Relaxed structures from a DFT study of an adatom of H on free-standing monolayer SnS (puckered)

They can include metastable forms and reference structures, such as a clean host or a free molecule. Learned potentials proposed many of the starting structures, and made any amorphous part.

A slab (HS50Sn50, charge +1), relaxed in HSE06:
101
Lattice="19.8228 0 0 0 22.1929 0 0 0 19" pbc="T T F"
Sn 4.012 4.448 7.521
Sn 7.928 4.428 7.536
Sn 11.846 4.449 7.519
Sn 0.091 4.582 7.518
Sn 15.767 4.583 7.517
Sn 0.009 8.896 7.529
Sn 3.982 8.871 7.533
Sn 7.928 8.857 7.547
Sn 11.875 8.871 7.532
Sn 15.849 8.897 7.529
Sn 0.005 13.282 7.544
Sn 15.853 13.282 7.543
Sn 0.017 22.134 7.514
Sn 15.841 22.134 7.514
Sn 3.967 0.027 7.586
Sn 11.891 0.027 7.584
Sn 3.976 13.288 7.553
Sn 7.929 13.286 7.557
Sn 11.881 13.288 7.553
Sn 0.006 17.688 7.553
Sn 3.967 17.73 7.574
Sn 11.891 17.73 7.573
Sn 15.852 17.688 7.553
Sn 7.929 17.764 7.588
Sn 7.929 22.188 7.569
S 17.841 2.811 7.825
S 5.958 2.687 7.945
S 9.9 2.688 7.944
S 1.983 2.751 7.902
S 13.875 2.752 7.9
S 1.985 7.13 7.922
S 5.945 7.119 7.938
S 9.913 7.119 7.937
S 13.872 7.13 7.92
S 17.84 7.157 7.907
S 5.956 11.546 7.946
S 9.902 11.546 7.946
S 17.84 11.544 7.933
S 1.993 11.555 7.938
S 13.864 11.555 7.938
S 17.84 15.971 7.95
S 17.841 20.442 7.947
S 1.991 15.978 7.957
S 5.951 16.024 7.974
S 9.907 16.024 7.974
S 13.867 15.978 7.956
S 1.965 20.471 7.994
S 5.923 20.47 7.975
S 9.935 20.47 7.974
S 13.893 20.471 7.993
S 0.008 4.952 10.038
S 15.85 4.952 10.036
S 7.929 0.473 10.094
S 15.874 0.547 10.075
S 19.806 0.547 10.076
S 3.937 0.552 10.101
S 11.92 0.552 10.1
Sn 17.84 1.976 10.071
S 3.957 4.901 10.055
S 7.929 4.919 10.063
S 11.901 4.901 10.053
S 0.006 9.335 10.059
S 3.966 9.331 10.06
S 7.929 9.316 10.078
S 11.892 9.331 10.059
S 15.851 9.335 10.059
S 0.002 13.748 10.072
S 15.856 13.748 10.072
S 3.977 13.762 10.082
S 7.929 13.772 10.084
S 11.881 13.762 10.081
S 3.953 18.227 10.104
S 11.905 18.227 10.104
S 15.86 18.183 10.081
S 19.82 18.182 10.082
S 7.929 18.266 10.114
Sn 2.055 2.395 10.434
Sn 13.802 2.396 10.432
Sn 17.84 6.697 10.432
Sn 5.967 2.234 10.479
Sn 9.891 2.234 10.478
Sn 1.993 6.681 10.453
Sn 5.954 6.652 10.463
Sn 9.904 6.652 10.462
Sn 13.865 6.681 10.452
Sn 1.989 11.072 10.464
Sn 5.95 11.06 10.471
Sn 9.908 11.06 10.471
Sn 13.868 11.072 10.463
Sn 17.84 11.072 10.46
Sn 1.985 15.479 10.481
Sn 5.95 15.498 10.492
Sn 9.908 15.498 10.492
Sn 13.873 15.479 10.48
Sn 17.84 15.473 10.477
Sn 1.981 19.905 10.508
Sn 13.877 19.905 10.507
Sn 17.84 19.886 10.472
Sn 5.943 19.986 10.497
Sn 9.915 19.986 10.496
H 17.84 2.903 11.486

A slab (HS50Sn50, net moment 1 μB), relaxed in HSE06:
101
Lattice="19.8228 0 0 0 22.1929 0 0 0 19" pbc="T T F"
Sn 0.007 4.399 7.172
Sn 15.852 4.399 7.171
Sn 15.873 0.005 7.334
Sn 19.81 0.005 7.333
S 17.841 2.696 7.301
Sn 3.968 4.398 7.292
Sn 7.929 4.416 7.325
Sn 11.891 4.398 7.292
Sn -0.002 8.858 7.323
Sn 15.861 8.858 7.323
Sn 3.961 8.868 7.361
Sn 7.929 8.867 7.36
Sn 11.898 8.869 7.36
Sn 0.002 13.305 7.387
Sn 3.966 13.303 7.404
Sn 7.929 13.3 7.417
Sn 11.892 13.304 7.404
Sn 15.857 13.305 7.387
Sn 0.002 17.734 7.393
Sn 3.963 17.741 7.41
Sn 7.929 17.748 7.417
Sn 11.896 17.742 7.411
Sn 15.856 17.734 7.393
Sn 7.929 22.148 7.359
Sn 3.961 22.166 7.356
Sn 11.898 22.166 7.357
S 1.992 2.658 7.66
S 5.952 2.678 7.712
S 9.907 2.678 7.712
S 13.867 2.658 7.66
S 1.978 7.126 7.698
S 5.944 7.129 7.718
S 9.915 7.129 7.718
S 13.88 7.127 7.697
S 17.841 7.107 7.659
S 17.841 20.454 7.746
S 1.985 11.565 7.763
S 5.948 11.56 7.783
S 9.91 11.561 7.783
S 13.874 11.565 7.763
S 17.841 11.57 7.752
S 1.984 16 7.791
S 5.942 16.011 7.804
S 9.916 16.011 7.804
S 13.874 16 7.791
S 17.841 16.001 7.78
S 5.945 20.423 7.771
S 9.914 20.424 7.772
S 1.962 20.462 7.774
S 13.896 20.462 7.775
S 15.906 4.798 9.734
S 19.775 4.797 9.735
S 3.948 4.889 9.814
S 7.93 4.907 9.844
S 11.911 4.889 9.814
S 3.957 0.489 9.867
S 7.929 0.475 9.872
S 11.902 0.49 9.868
S 15.905 0.554 9.861
S 19.777 0.554 9.86
S 3.953 9.311 9.891
S 7.929 9.312 9.891
S 11.906 9.311 9.89
S 15.867 9.312 9.851
S 19.814 9.313 9.851
S -0.002 13.773 9.912
S 3.963 13.772 9.928
S 7.929 13.78 9.939
S 11.896 13.772 9.928
S 15.86 13.773 9.912
S 3.95 18.244 9.93
S 7.929 18.236 9.937
S 11.908 18.244 9.931
S 15.864 18.232 9.91
S 19.818 18.232 9.91
Sn 17.841 2.245 10.046
Sn 5.945 2.212 10.24
Sn 9.913 2.212 10.24
Sn 1.985 2.265 10.202
Sn 13.875 2.266 10.201
Sn 1.931 6.57 10.197
Sn 5.936 6.63 10.232
Sn 9.922 6.63 10.232
Sn 13.928 6.571 10.196
Sn 17.841 6.555 10.168
Sn 1.965 11.044 10.275
Sn 5.938 11.042 10.295
Sn 9.92 11.042 10.295
Sn 13.893 11.044 10.275
Sn 17.841 11.043 10.265
Sn 1.977 15.505 10.309
Sn 5.942 15.51 10.32
Sn 9.916 15.51 10.32
Sn 13.882 15.505 10.309
Sn 17.841 15.508 10.3
Sn 1.973 19.971 10.293
Sn 5.945 19.978 10.297
Sn 9.914 19.977 10.298
Sn 13.886 19.971 10.294
Sn 17.841 19.975 10.272
H 17.845 2.344 11.829

A slab (HS50Sn50, net moment 1 μB), relaxed in HSE06:
101
Lattice="19.8228 0 0 0 22.1929 0 0 0 19" pbc="T T F"
Sn 0 21.974 7.176
Sn -0.001 4.374 7.627
Sn 3.939 4.386 7.598
Sn 7.924 4.418 7.577
Sn 11.899 4.418 7.577
Sn 15.884 4.387 7.598
Sn 0 8.849 7.574
Sn 3.958 8.85 7.57
Sn 7.924 8.85 7.562
Sn 11.899 8.851 7.562
Sn 15.865 8.85 7.57
Sn 0 13.294 7.562
Sn 3.963 13.296 7.562
Sn 7.927 13.296 7.561
Sn 11.895 13.295 7.561
Sn 15.859 13.295 7.561
Sn 0 17.735 7.563
Sn 3.95 17.744 7.565
Sn 7.923 17.732 7.57
Sn 11.9 17.731 7.569
Sn 15.873 17.744 7.564
Sn 3.925 22.17 7.606
Sn 7.921 22.163 7.578
Sn 11.902 22.164 7.579
Sn 15.898 22.17 7.607
S 9.911 7.119 7.948
S 1.982 11.556 7.946
S 5.947 11.556 7.942
S 9.911 11.556 7.937
S 13.875 11.556 7.941
S 17.841 11.556 7.946
S 9.911 15.999 7.948
S 17.839 15.994 7.95
S 1.96 2.636 8.039
S 17.862 2.636 8.039
S 5.944 2.682 7.98
S 9.911 2.687 7.964
S 13.879 2.682 7.98
S 1.979 7.113 7.969
S 5.939 7.111 7.952
S 13.883 7.111 7.951
S 17.843 7.113 7.968
S 1.984 15.993 7.951
S 5.939 16.002 7.955
S 13.884 16.002 7.954
S 1.964 20.409 7.972
S 5.931 20.444 7.974
S 9.912 20.434 7.962
S 13.893 20.445 7.974
S 17.859 20.409 7.973
S 3.976 0.469 10.134
S 7.939 0.456 10.101
S 11.884 0.456 10.101
S 15.846 0.471 10.134
S -0.001 4.91 10.14
S 3.963 4.91 10.114
S 7.931 4.912 10.096
S 11.892 4.912 10.096
S 15.86 4.91 10.114
S 0 9.344 10.092
S 3.965 9.345 10.088
S 7.928 9.338 10.081
S 11.895 9.339 10.081
S 15.858 9.345 10.088
S 0 13.773 10.083
S 3.966 13.769 10.083
S 7.929 13.774 10.083
S 11.893 13.774 10.082
S 15.857 13.768 10.082
S 0 18.189 10.097
S 3.951 18.219 10.096
S 7.926 18.208 10.092
S 11.897 18.208 10.091
S 15.872 18.219 10.095
S -0.001 0.52 10.468
Sn 5.975 2.188 10.498
Sn 9.911 2.198 10.483
Sn 13.847 2.189 10.498
Sn 1.983 6.658 10.491
Sn 5.956 6.652 10.474
Sn 9.912 6.651 10.472
Sn 13.867 6.652 10.474
Sn 17.84 6.659 10.491
Sn 1.983 11.085 10.468
Sn 5.948 11.083 10.463
Sn 9.911 11.078 10.458
Sn 13.875 11.083 10.463
Sn 17.839 11.085 10.468
Sn 1.983 15.51 10.47
Sn 5.945 15.509 10.47
Sn 9.911 15.512 10.468
Sn 13.877 15.509 10.47
Sn 17.839 15.51 10.469
Sn 1.958 19.935 10.494
Sn 5.939 19.94 10.489
Sn 9.911 19.937 10.481
Sn 13.883 19.939 10.489
Sn 17.864 19.935 10.495
Sn 2.095 2.292 10.558
Sn 17.727 2.293 10.558
H 0 0.463 11.824

A slab (HS50Sn50, charge -1), relaxed in r2SCAN+rVV10:
101
Lattice="19.7938 0 0 0 21.7673 0 0 0 19" pbc="T T F"
Sn 0.017 13.06 7.636
Sn 3.977 13.051 7.592
Sn 7.9 13.052 7.592
Sn 11.86 13.06 7.636
Sn 3.965 17.405 7.592
Sn 7.912 17.404 7.593
Sn 15.835 13.073 7.663
Sn 0 17.439 7.663
Sn 11.878 17.438 7.664
Sn 15.835 17.466 7.723
Sn 3.959 0.04 7.797
Sn 7.92 0.04 7.798
Sn 3.947 8.63 7.773
Sn 7.931 8.63 7.773
Sn 0.025 8.699 7.761
Sn 11.854 8.699 7.762
Sn 15.836 8.728 7.793
Sn 3.909 4.344 7.943
Sn 7.97 4.344 7.943
Sn 0.008 21.76 7.888
Sn 11.87 21.759 7.891
Sn 15.835 0.03 8.012
S 5.939 15.642 7.987
S 1.975 15.686 8.022
S 9.902 15.685 8.023
Sn 11.994 4.301 8.112
Sn 15.837 4.324 8.126
Sn 19.678 4.3 8.111
S 1.995 11.34 8.084
S 5.939 11.31 8.055
S 9.882 11.34 8.084
S 13.852 11.347 8.113
S 17.819 11.347 8.112
S 13.858 15.703 8.087
S 17.814 15.703 8.087
S 2.022 20.009 8.117
S 9.856 20.008 8.119
S 5.939 20.079 8.132
S 5.94 2.637 8.324
S 1.959 6.928 8.29
S 5.939 6.916 8.258
S 9.919 6.928 8.291
S 13.832 7.048 8.302
S 17.841 7.049 8.302
S 13.861 20.014 8.272
S 17.81 20.015 8.27
S 1.916 2.618 8.41
S 9.963 2.618 8.411
S 13.952 2.588 8.746
S 17.721 2.588 8.749
S 0.021 13.537 10.15
S 3.972 13.535 10.102
S 7.905 13.535 10.103
S 3.986 17.782 10.11
S 7.891 17.782 10.111
S 11.856 13.537 10.15
S 15.836 13.539 10.182
S 0.048 17.801 10.194
S 11.83 17.799 10.194
S 3.975 0.381 10.348
S 7.903 0.381 10.349
S 3.972 9.213 10.257
S 7.905 9.213 10.258
S 0.042 9.271 10.259
S 11.836 9.271 10.26
S 15.836 9.282 10.295
S 15.836 17.79 10.266
S 0.121 0.173 10.407
S 11.759 0.173 10.41
S 3.953 4.812 10.458
S 7.926 4.812 10.459
S 15.836 5.186 10.533
Sn 5.938 15.296 10.535
S 15.834 0.082 10.596
S 11.912 4.899 10.587
S 19.761 4.9 10.586
Sn 2.023 10.993 10.632
Sn 5.939 10.966 10.605
Sn 9.854 10.993 10.632
Sn 2.011 15.28 10.563
Sn 9.866 15.28 10.564
Sn 13.839 15.264 10.612
Sn 17.831 15.265 10.612
Sn 5.938 19.479 10.635
Sn 13.826 11.004 10.657
Sn 17.846 11.004 10.656
Sn 1.973 19.594 10.656
Sn 9.904 19.591 10.658
Sn 5.939 2.119 10.823
Sn 5.939 6.546 10.804
Sn 1.981 6.58 10.843
Sn 9.898 6.579 10.844
Sn 13.826 19.493 10.782
Sn 17.845 19.494 10.78
Sn 1.935 1.999 10.891
Sn 9.943 1.998 10.893
Sn 13.819 6.788 10.867
Sn 17.853 6.788 10.866
Sn 14.074 1.984 11.234
Sn 17.595 1.98 11.235
H 15.836 2.773 11.408

A slab (HS50Sn50, charge -1), relaxed in r2SCAN+rVV10:
101
Lattice="19.7938 0 0 0 21.7673 0 0 0 19" pbc="T T F"
Sn 15.913 4.221 6.999
Sn 19.713 4.222 7.004
Sn 3.95 8.709 7.047
Sn 11.885 8.711 7.046
Sn 15.844 8.674 7.038
Sn 19.783 8.673 7.038
Sn 15.903 0.08 7.123
Sn 19.735 0.076 7.126
Sn 3.92 4.312 7.068
Sn 7.918 4.343 7.07
Sn 11.915 4.311 7.067
Sn 7.918 8.691 7.056
Sn 0 13.074 7.056
Sn 3.961 13.074 7.057
Sn 7.917 13.084 7.056
Sn 11.875 13.075 7.056
Sn 15.837 13.075 7.055
Sn 0.008 17.447 7.084
Sn 3.956 17.442 7.081
Sn 7.918 17.43 7.08
Sn 11.881 17.445 7.081
Sn 15.829 17.451 7.086
Sn 3.93 21.753 7.102
Sn 7.917 21.759 7.095
Sn 11.908 21.751 7.1
S 17.813 2.499 7.274
S 1.967 2.547 7.498
S 13.869 2.548 7.498
S 5.938 2.615 7.504
S 9.901 2.614 7.503
S 17.814 6.945 7.465
S 1.993 6.983 7.456
S 5.931 6.963 7.475
S 9.905 6.965 7.474
S 13.841 6.986 7.456
S 1.981 11.341 7.471
S 5.945 11.344 7.477
S 9.89 11.345 7.476
S 13.855 11.342 7.471
S 17.815 11.343 7.471
S 1.985 15.694 7.489
S 5.94 15.694 7.492
S 9.896 15.695 7.492
S 13.852 15.697 7.488
S 17.816 15.707 7.489
S 1.975 20.039 7.542
S 5.941 20.028 7.528
S 9.896 20.029 7.526
S 13.865 20.037 7.538
S 17.817 20.04 7.497
S 0.007 4.75 9.541
S 15.824 4.754 9.536
S 3.952 0.449 9.629
S 7.919 0.447 9.616
S 11.888 0.447 9.627
S 3.94 4.778 9.584
S 7.919 4.808 9.59
S 11.896 4.78 9.582
S -0.001 9.149 9.562
S 7.918 9.149 9.577
S 15.836 9.15 9.561
S 3.964 9.163 9.572
S 11.871 9.166 9.571
S 0.001 13.515 9.58
S 3.96 13.511 9.581
S 7.918 13.516 9.581
S 11.876 13.511 9.58
S 15.836 13.518 9.579
S 0.011 17.845 9.613
S 3.97 17.842 9.609
S 7.919 17.849 9.612
S 11.866 17.843 9.608
S 15.827 17.845 9.615
S 0.012 0.333 9.682
S 15.829 0.334 9.678
Sn 1.917 2.167 10.033
Sn 5.924 2.176 10.033
Sn 9.912 2.175 10.031
Sn 13.921 2.164 10.033
Sn 17.812 6.412 9.994
Sn 1.92 6.492 9.978
Sn 5.915 6.522 9.999
Sn 9.92 6.523 9.999
Sn 13.912 6.495 9.978
Sn 1.971 10.878 9.995
Sn 5.937 10.89 10
Sn 9.898 10.891 9.999
Sn 13.864 10.88 9.994
Sn 17.814 10.869 9.993
Sn 1.978 15.249 10.014
Sn 5.936 15.247 10.017
Sn 9.9 15.247 10.016
Sn 13.858 15.251 10.012
Sn 17.815 15.253 10.012
Sn 5.933 19.578 10.048
Sn 9.903 19.581 10.046
Sn 17.816 19.613 10.042
Sn 1.969 19.59 10.065
Sn 13.865 19.592 10.061
Sn 17.817 1.705 10.75
H 17.814 0.382 12.001

A slab (HS50Sn50, charge -1), relaxed in HSE06:
101
Lattice="19.8228 0 0 0 22.1929 0 0 0 19" pbc="T T F"
Sn 15.944 4.263 6.99
Sn 19.738 4.263 6.99
Sn 7.93 8.827 7.029
Sn 15.872 8.82 7.006
Sn 19.81 8.82 7.006
Sn 3.953 8.854 7.02
Sn 11.906 8.854 7.02
Sn -0.001 13.322 7.034
Sn 3.967 13.313 7.033
Sn 7.929 13.32 7.032
Sn 11.892 13.313 7.033
Sn 15.86 13.322 7.034
Sn 3.915 4.355 7.062
Sn 7.93 4.404 7.063
Sn 11.945 4.355 7.062
Sn 0.009 17.783 7.09
Sn 3.966 17.77 7.078
Sn 7.93 17.751 7.077
Sn 11.893 17.77 7.078
Sn 15.85 17.783 7.091
Sn 3.941 22.159 7.112
Sn 7.93 22.162 7.103
Sn 11.919 22.159 7.112
Sn 15.922 0.056 7.154
Sn 19.762 0.055 7.155
S 17.841 2.555 7.258
S 1.991 7.131 7.389
S 5.935 7.102 7.402
S 9.925 7.102 7.402
S 13.868 7.132 7.39
S 17.841 7.092 7.395
S 1.98 11.581 7.395
S 5.953 11.577 7.399
S 9.906 11.577 7.399
S 13.879 11.582 7.395
S 17.841 11.589 7.397
S 1.989 16.023 7.432
S 5.95 16.011 7.429
S 9.909 16.011 7.429
S 13.87 16.023 7.432
S 17.841 16.039 7.439
S 1.96 2.584 7.461
S 13.899 2.584 7.461
S 5.944 2.674 7.456
S 9.916 2.674 7.456
S 1.982 20.444 7.5
S 5.954 20.429 7.49
S 9.906 20.429 7.49
S 13.876 20.441 7.5
S 17.841 20.441 7.473
S 0.002 4.861 9.513
S 15.856 4.861 9.513
S 7.93 9.333 9.538
S 15.862 9.345 9.519
S 19.82 9.345 9.519
S 3.968 9.357 9.533
S 11.891 9.358 9.533
S 7.93 13.783 9.55
S 3.964 0.469 9.63
S 7.93 0.475 9.613
S 11.896 0.468 9.63
S 3.937 4.884 9.563
S 7.93 4.919 9.571
S 11.922 4.884 9.563
S 0.001 13.794 9.552
S 3.965 13.78 9.551
S 11.894 13.78 9.551
S 15.858 13.794 9.552
S 0.016 18.206 9.613
S 3.984 18.192 9.598
S 7.93 18.193 9.604
S 11.876 18.192 9.599
S 15.843 18.206 9.614
S 0.029 0.317 9.705
S 15.831 0.316 9.704
Sn 17.841 6.534 9.918
Sn 1.917 6.602 9.905
Sn 5.917 6.632 9.92
Sn 9.942 6.632 9.92
Sn 13.942 6.603 9.905
Sn 1.972 11.075 9.908
Sn 5.948 11.08 9.912
Sn 9.911 11.081 9.912
Sn 13.887 11.075 9.909
Sn 17.841 11.067 9.909
Sn 1.985 15.525 9.944
Sn 5.945 15.518 9.943
Sn 9.914 15.517 9.943
Sn 13.875 15.525 9.944
Sn 17.841 15.529 9.946
Sn 1.924 2.176 9.988
Sn 5.937 2.206 9.979
Sn 9.923 2.205 9.978
Sn 13.936 2.175 9.988
Sn 5.946 19.927 9.997
Sn 9.913 19.927 9.997
Sn 1.98 19.954 10.014
Sn 13.88 19.953 10.013
Sn 17.841 19.971 10.005
Sn 17.841 1.644 10.801
H 17.841 0.295 12.01

A slab (HS50Sn50, charge -2, net moment 1 μB), relaxed in r2SCAN+rVV10:
101
Lattice="19.7938 0 0 0 21.7673 0 0 0 19" pbc="T T F"
Sn 15.913 4.22 6.986
Sn 19.713 4.219 6.986
Sn 3.923 4.305 7.05
Sn 7.917 4.336 7.041
Sn 3.953 8.715 7.012
Sn 7.916 8.686 7.01
Sn 11.879 8.716 7.012
Sn 15.845 8.678 6.999
Sn 19.781 8.678 6.999
Sn 3.965 13.081 7.026
Sn 7.916 13.087 7.014
Sn 11.868 13.081 7.026
Sn 15.836 13.085 7.023
Sn 19.79 13.085 7.023
Sn 15.9 0.081 7.135
Sn 19.728 0.08 7.133
Sn 11.91 4.305 7.05
Sn 7.916 17.429 7.061
Sn 0.007 17.457 7.073
Sn 3.96 17.452 7.073
Sn 11.872 17.452 7.073
Sn 15.825 17.457 7.074
Sn 3.934 21.752 7.102
Sn 7.916 21.754 7.086
Sn 11.899 21.752 7.103
S 17.812 2.496 7.275
S 17.813 6.948 7.428
S 1.991 6.993 7.42
S 5.928 6.965 7.429
S 9.905 6.965 7.429
S 13.841 6.994 7.421
S 5.945 11.349 7.431
S 9.886 11.349 7.431
S 1.978 11.354 7.431
S 13.855 11.353 7.432
S 17.813 11.352 7.428
S 1.961 2.549 7.492
S 13.871 2.549 7.493
S 5.937 2.613 7.483
S 9.896 2.613 7.484
S 1.985 15.708 7.468
S 5.941 15.696 7.463
S 9.892 15.696 7.463
S 13.847 15.709 7.469
S 17.813 15.714 7.464
S 1.976 20.044 7.54
S 5.942 20.029 7.522
S 9.891 20.03 7.523
S 13.858 20.044 7.541
S 17.813 20.039 7.501
S 0.006 4.767 9.518
S 15.825 4.768 9.518
S -0.001 9.16 9.525
S 3.963 9.166 9.542
S 7.916 9.156 9.538
S 11.869 9.167 9.542
S 15.834 9.16 9.525
S 3.955 0.453 9.635
S 7.916 0.461 9.615
S 11.878 0.453 9.635
S 3.937 4.786 9.566
S 7.917 4.824 9.565
S 11.896 4.787 9.566
S 0.001 13.52 9.556
S 3.96 13.501 9.561
S 7.916 13.514 9.553
S 11.873 13.501 9.561
S 15.832 13.52 9.556
S 0.013 17.846 9.61
S 3.973 17.834 9.612
S 7.917 17.846 9.607
S 11.859 17.834 9.611
S 15.82 17.846 9.61
S 0.016 0.336 9.691
S 15.817 0.337 9.693
Sn 1.925 6.504 9.948
Sn 13.907 6.505 9.949
Sn 1.928 2.166 10.032
Sn 5.927 2.186 10.022
Sn 9.905 2.186 10.023
Sn 13.905 2.167 10.033
Sn 17.813 6.431 9.962
Sn 5.912 6.535 9.964
Sn 9.92 6.535 9.964
Sn 1.976 10.884 9.961
Sn 5.938 10.895 9.964
Sn 9.894 10.896 9.964
Sn 13.857 10.885 9.961
Sn 17.813 10.877 9.955
Sn 1.984 15.243 9.996
Sn 5.935 15.239 9.996
Sn 9.897 15.239 9.996
Sn 13.848 15.243 9.996
Sn 17.813 15.249 9.989
Sn 5.935 19.57 10.048
Sn 9.898 19.57 10.049
Sn 17.813 19.603 10.044
Sn 1.978 19.583 10.065
Sn 13.854 19.583 10.065
Sn 17.813 1.709 10.741
H 17.814 0.401 12.014

A slab (HS50Sn50, charge +1), relaxed in HSE06:
101
Lattice="19.8228 0 0 0 22.1929 0 0 0 19" pbc="T T F"
Sn 4.012 4.43 7.521
Sn 7.929 4.409 7.536
Sn 11.846 4.43 7.522
Sn 0.091 4.566 7.52
Sn 15.768 4.566 7.521
Sn 0.01 8.881 7.532
Sn 3.983 8.853 7.538
Sn 11.876 8.853 7.538
Sn 15.849 8.881 7.533
Sn 0.018 22.115 7.517
Sn 15.839 22.116 7.518
Sn 3.967 0.008 7.589
Sn 11.891 0.008 7.591
Sn 7.929 8.84 7.554
Sn 0.006 13.266 7.552
Sn 3.979 13.271 7.565
Sn 7.929 13.269 7.57
Sn 11.88 13.271 7.565
Sn 15.853 13.266 7.552
Sn 0.006 17.67 7.562
Sn 3.968 17.711 7.584
Sn 7.929 17.746 7.601
Sn 11.891 17.712 7.585
Sn 15.852 17.67 7.562
Sn 7.929 22.169 7.574
S 17.84 2.792 7.824
S 1.982 2.734 7.901
S 5.959 2.668 7.944
S 9.9 2.668 7.946
S 13.876 2.734 7.903
S 1.985 7.112 7.923
S 5.945 7.101 7.94
S 9.913 7.101 7.94
S 13.873 7.112 7.923
S 17.841 7.142 7.907
S 1.995 11.539 7.946
S 13.864 11.539 7.946
S 17.841 11.527 7.939
S 5.957 11.529 7.958
S 9.902 11.529 7.957
S 1.991 15.96 7.968
S 5.952 16.006 7.988
S 9.907 16.007 7.988
S 13.867 15.96 7.968
S 17.841 15.954 7.959
S 17.84 20.424 7.951
S 1.966 20.451 7.999
S 5.923 20.452 7.982
S 9.936 20.452 7.983
S 13.893 20.451 8.001
S 0.006 4.936 10.039
S 15.853 4.936 10.04
S 3.936 0.537 10.103
S 7.929 0.455 10.098
S 11.922 0.537 10.105
S 15.875 0.53 10.078
S 19.806 0.528 10.077
Sn 17.841 1.958 10.069
S 3.956 4.883 10.055
S 7.929 4.901 10.063
S 11.902 4.883 10.057
S 0.007 9.317 10.063
S 3.966 9.312 10.065
S 7.929 9.296 10.085
S 11.892 9.312 10.065
S 15.852 9.317 10.063
S 0.002 13.73 10.082
S 3.977 13.744 10.094
S 11.882 13.744 10.094
S 15.856 13.73 10.082
S 7.929 13.752 10.098
S 3.953 18.209 10.114
S 7.929 18.249 10.126
S 11.906 18.209 10.115
S 15.861 18.165 10.091
S 19.82 18.165 10.09
Sn 2.054 2.382 10.434
Sn 13.805 2.381 10.436
Sn 17.841 6.683 10.432
Sn 5.967 2.218 10.48
Sn 9.891 2.218 10.481
Sn 5.954 6.633 10.465
Sn 9.904 6.633 10.465
Sn 1.992 6.663 10.455
Sn 13.866 6.664 10.456
Sn 5.951 11.04 10.482
Sn 9.908 11.04 10.481
Sn 1.99 11.053 10.471
Sn 13.868 11.054 10.471
Sn 17.841 11.054 10.465
Sn 1.985 15.46 10.492
Sn 5.95 15.479 10.506
Sn 9.908 15.479 10.506
Sn 13.873 15.46 10.492
Sn 17.841 15.454 10.487
Sn 1.982 19.888 10.513
Sn 13.877 19.888 10.515
Sn 17.841 19.869 10.476
Sn 5.942 19.97 10.505
Sn 9.916 19.969 10.506
H 17.842 2.888 11.483

A slab (HS50Sn50, net moment 1 μB), relaxed in HSE06:
101
Lattice="19.8228 0 0 0 22.1929 0 0 0 19" pbc="T T F"
Sn 11.908 4.392 7.175
Sn 15.882 4.39 7.172
Sn 11.927 -0.002 7.323
Sn 15.865 0 7.326
S 13.894 2.689 7.309
Sn 0.022 4.389 7.273
Sn 3.985 4.407 7.303
Sn 7.947 4.389 7.277
Sn 11.917 8.845 7.308
Sn 15.874 8.845 7.305
Sn 0.014 8.859 7.333
Sn 3.986 8.857 7.331
Sn 7.956 8.859 7.335
Sn 3.984 22.142 7.338
Sn 0.015 22.161 7.339
Sn 7.953 22.16 7.34
Sn 0.021 13.296 7.373
Sn 3.985 13.295 7.383
Sn 7.949 13.297 7.375
Sn 11.913 13.298 7.361
Sn 15.879 13.298 7.36
Sn 0.017 17.737 7.385
Sn 3.985 17.742 7.39
Sn 7.952 17.736 7.385
Sn 11.912 17.73 7.371
Sn 15.88 17.73 7.37
S 17.867 2.65 7.647
S 9.924 2.65 7.651
S 2.007 2.67 7.692
S 5.962 2.67 7.693
S 1.999 7.121 7.691
S 5.972 7.121 7.693
S 9.936 7.117 7.685
S 13.896 7.092 7.654
S 17.855 7.116 7.681
S 2.004 11.555 7.75
S 9.931 11.559 7.737
S 13.896 11.563 7.728
S 17.861 11.558 7.734
S 1.999 20.417 7.749
S 5.969 20.416 7.749
S 13.897 20.447 7.733
S 5.966 11.556 7.751
S 1.996 16.006 7.774
S 5.971 16.005 7.775
S 9.931 15.995 7.765
S 13.896 15.996 7.756
S 17.861 15.995 7.765
S 9.951 20.454 7.756
S 17.839 20.457 7.759
S 11.961 4.79 9.739
S 15.832 4.788 9.735
S 0.004 4.883 9.794
S 3.984 4.902 9.821
S 7.965 4.883 9.799
S 11.922 9.309 9.833
S 15.871 9.309 9.831
S 0.014 0.483 9.851
S 3.984 0.465 9.851
S 7.955 0.48 9.852
S 11.955 0.542 9.851
S 15.833 0.549 9.855
S 0.01 9.308 9.861
S 3.984 9.307 9.861
S 7.959 9.31 9.864
S 0.018 13.763 9.897
S 3.984 13.773 9.906
S 7.951 13.764 9.899
S 11.916 13.766 9.885
S 15.877 13.765 9.884
S 0.005 18.234 9.906
S 3.984 18.225 9.911
S 7.964 18.234 9.905
S 11.919 18.222 9.89
S 15.873 18.223 9.889
Sn 13.893 2.233 10.045
Sn 2.003 2.205 10.22
Sn 5.966 2.204 10.221
Sn 9.925 2.257 10.192
Sn 17.867 2.261 10.189
Sn 13.897 6.549 10.165
Sn 1.992 6.626 10.206
Sn 5.977 6.625 10.208
Sn 9.981 6.565 10.186
Sn 17.811 6.565 10.182
Sn 9.947 11.041 10.25
Sn 13.897 11.04 10.241
Sn 17.846 11.04 10.247
Sn 1.995 11.039 10.262
Sn 5.973 11.039 10.263
Sn 1.998 15.502 10.29
Sn 5.971 15.503 10.29
Sn 9.936 15.498 10.282
Sn 13.897 15.501 10.274
Sn 17.856 15.497 10.281
Sn 2 19.967 10.274
Sn 5.968 19.967 10.274
Sn 9.94 19.962 10.274
Sn 13.896 19.964 10.258
Sn 17.852 19.959 10.276
H 13.887 2.342 11.828
